Relaxed structures: Fm-3m LaTe(100) on Fm-3m PmPo(100)

1 cell of LaTe(100) on 1 of PmPo(100), with [01-1] along [011]; the film is strained by −0.5% and −0.5% in the plane and +0.4% along its normal. The learned potential PET-MAD placed the film on the substrate, for up to three pairs of terminations. DFT then relaxed up to 6 Å on each side of the interface, with the rest of the substrate held and the rest of the film rigid, and the same atoms of each slab alone.

The interface (4 La, 4 Pm, 4 Po and 4 Te atoms), relaxed in r2SCAN+rVV10:
16
Lattice="4.5509 0 0 0 4.5509 0 0 0 38.4" pbc="T T F"
Po 0.013 4.548 7.517
Pm 2.294 2.276 8.121
Pm 0.011 0.002 11.002
Po 2.282 2.277 11.265
Po 0.006 0.005 14.327
Pm 2.28 2.281 14.407
Po 2.289 2.287 17.543
Pm 0.014 0.011 17.653
Te 0.014 0.014 20.771
La 2.289 2.289 20.801
La 0.016 0.018 23.996
Te 2.292 2.293 24.037
Te 0.019 0.022 27.156
La 2.293 2.296 27.316
La 0.025 0.023 30.236
Te 2.3 2.296 30.656

The slab of Fm-3m PmPo(100) alone (4 Pm and 4 Po atoms), relaxed in r2SCAN+rVV10:
8
Lattice="4.5509 0 0 0 4.5509 0 0 0 24" pbc="T T F"
Po 0.013 4.548 6.72
Pm 2.294 2.276 7.325
Pm 0.011 0.002 10.206
Po 2.282 2.277 10.468
Po 0.006 0.003 13.384
Pm 2.28 2.278 14.095
Pm 0.005 0.004 16.534
Po 2.281 2.279 17.358

The strained slab of Fm-3m LaTe(100) alone (4 La and 4 Te atoms), relaxed in r2SCAN+rVV10:
8
Lattice="4.5509 0 0 0 4.5509 0 0 0 24" pbc="T T F"
Te 0.029 0.058 6.945
La 2.305 2.333 7.42
La 0.027 0.058 10.297
Te 2.302 2.334 10.506
Te 0.028 0.061 13.544
La 2.303 2.336 13.703
La 0.035 0.062 16.624
Te 2.31 2.336 17.044
